Relaxed crystal structures

MgTa2O6 (P-31m), relaxed in HSE06:
{"group": "P-31m", "cell": {"a": 5.184, "c": 4.53}, "sites": [["Mg", "1a", 0, 0, 0], ["Ta", "2d", "1/3", "2/3", 0.5], ["O", "6k", 0.352, 0, 0.2685]]}

MgSO4 (Pnma), relaxed in HSE06:
{"group": "Pnma", "cell": {"a": 8.604, "b": 6.723, "c": 4.778}, "sites": [["Mg", "4a", 0, 0, 0], ["S", "4c", 0.1783, 0.25, 0.4733], ["O", "4c", 0.1226, 0.25, 0.7662], ["O", "4c", 0.3518, 0.25, 0.4627], ["O", "8d", 0.1249, 0.0702, 0.3332]]}

MgTa2O6 (P321), relaxed in HSE06:
{"group": "P321", "cell": {"a": 8.776, "c": 4.664}, "sites": [["Mg", "3e", 0.3647, 0, 0], ["Ta", "1a", 0, 0, 0], ["Ta", "2d", "1/3", "2/3", 0.5105], ["Ta", "3f", 0.6931, 0, 0.5], ["O", "6g", 0.1074, 0.8924, 0.7646], ["O", "6g", 0.115, 0.5797, 0.7282], ["O", "6g", 0.2189, 0.7745, 0.2789]]}

MgTa2O6 (P312), relaxed in HSE06:
{"group": "P312", "cell": {"a": 10.211, "c": 4.623}, "sites": [["Mg", "1a", 0, 0, 0], ["Mg", "3j", 0.5133, 0.4867, 0], ["Ta", "1c", "1/3", "2/3", 0], ["Ta", "1f", "2/3", "1/3", 0.5], ["Ta", "3k", 0.1783, 0.8217, 0.5], ["Ta", "3k", 0.8382, 0.1618, 0.5], ["O", "6l", 0.1748, 0.9928, 0.2744], ["O", "6l", 0.6811, 0.5019, 0.267], ["O", "6l", 0.4961, 0.6697, 0.2355], ["O", "6l", 0.3283, 0.3313, 0.2776]]}

MgPa2O6 (P-31m), relaxed in HSE06:
{"group": "P-31m", "cell": {"a": 5.832, "c": 4.368}, "sites": [["Mg", "1a", 0, 0, 0], ["Pa", "2d", "1/3", "2/3", 0.5], ["O", "6k", 0.3423, 0, 0.2664]]}

MgTa2O6 (C2/m), relaxed in HSE06:
{"group": "C2/m", "cell": {"a": 9.841, "b": 3.762, "c": 6.672, "beta": 115.5}, "sites": [["Mg", "2a", 0, 0, 0], ["Ta", "4i", 0.8192, 0, 0.3596], ["O", "4i", 0.9851, 0, 0.2948], ["O", "4i", 0.6532, 0, 0.0985], ["O", "4i", 0.3018, 0, 0.4316]]}

Mg2ZnTe3O12 (P-31m), relaxed in HSE06:
{"group": "P-31m", "cell": {"a": 10.213, "c": 4.568}, "sites": [["Mg", "1a", 0, 0, 0], ["Mg", "3f", 0.5, 0, 0], ["Zn", "2d", "1/3", "2/3", 0.5], ["Te", "6j", 0.1709, 0.8291, 0.5], ["O", "6k", 0.1738, 0, 0.2838], ["O", "6k", 0.3141, 0, 0.7397], ["O", "12l", 0.4853, 0.1656, 0.2633]]}

Mg2ZnTe3O12 (P-31m), relaxed in r2SCAN:
{"group": "P-31m", "cell": {"a": 10.228, "c": 4.548}, "sites": [["Mg", "1a", 0, 0, 0], ["Mg", "3f", 0.5, 0, 0], ["Zn", "2d", "1/3", "2/3", 0.5], ["Te", "6j", 0.1714, 0.8286, 0.5], ["O", "6k", 0.1738, 0, 0.2809], ["O", "6k", 0.3154, 0, 0.743], ["O", "12l", 0.4869, 0.166, 0.2613]]}

Mg2ZnTe3O12 (C2/m), relaxed in HSE06:
{"group": "C2/m", "cell": {"a": 10.125, "b": 17.98, "c": 6.942, "beta": 138.27}, "sites": [["Mg", "4h", 0, 0.2689, 0.5], ["Mg", "4i", 0.2483, 0, 0.5222], ["Zn", "4g", 0, 0.3307, 0], ["Te", "4g", 0, 0.1691, 0], ["Te", "8j", 0.2541, 0.0843, -0.004], ["O", "4i", 0.0655, 0, 0.7843], ["O", "8j", 0.1975, 0.0868, 0.2136], ["O", "4i", 0.4373, 0, 0.2335], ["O", "8j", 0.0376, 0.1565, 0.7637], ["O", "8j", 0.2815, 0.0826, 0.7614], ["O", "8j", 0.5509, 0.1558, 0.7675], ["O", "8j", 0.8028, 0.2404, 0.7651]]}

Mg2ZnTe3O12 (P2/c), relaxed in HSE06:
{"group": "P2/c", "cell": {"a": 14.11, "b": 5.621, "c": 5.03, "beta": 93.74}, "sites": [["Mg", "4g", 0.1661, 0.6503, 0.2533], ["Zn", "2f", 0.5, 0.6538, 0.25], ["Te", "2e", 0, 0.1638, 0.25], ["Te", "4g", 0.332, 0.1631, 0.2563], ["O", "4g", 0.0716, 0.8952, 0.4358], ["O", "4g", 0.4037, 0.8971, 0.4434], ["O", "4g", 0.7397, 0.8945, 0.4289], ["O", "4g", 0.0863, 0.3739, 0.4055], ["O", "4g", 0.4189, 0.3744, 0.4098], ["O", "4g", 0.754, 0.3739, 0.399]]}

Mg2ZnTe3O12 (Pbcn), relaxed in HSE06:
{"group": "Pbcn", "cell": {"a": 14.022, "b": 11.925, "c": 4.918}, "sites": [["Mg", "8d", 0.3329, 0.3256, 0.2525], ["Zn", "4c", 0, 0.3246, 0.25], ["Te", "4c", 0, 0.076, 0.25], ["Te", "8d", 0.3337, 0.0762, 0.2531], ["O", "8d", 0.0749, 0.9517, 0.4243], ["O", "8d", 0.4086, 0.9528, 0.4282], ["O", "8d", 0.7413, 0.9517, 0.4212], ["O", "8d", 0.077, 0.1823, 0.4074], ["O", "8d", 0.4095, 0.1847, 0.4086], ["O", "8d", 0.7423, 0.1835, 0.4045]]}

Mg2ZnTe3O12 (P-31m), relaxed in HSE06:
{"group": "P-31m", "cell": {"a": 10.01, "c": 4.592}, "sites": [["Mg", "1a", 0, 0, 0], ["Mg", "3f", 0.5, 0, 0], ["Zn", "2c", "1/3", "2/3", 0], ["Te", "6j", 0.1768, 0.8232, 0.5], ["O", "6k", 0.1793, 0, 0.2876], ["O", "6k", 0.3246, 0, 0.731], ["O", "12l", 0.4913, 0.1672, 0.2476]]}
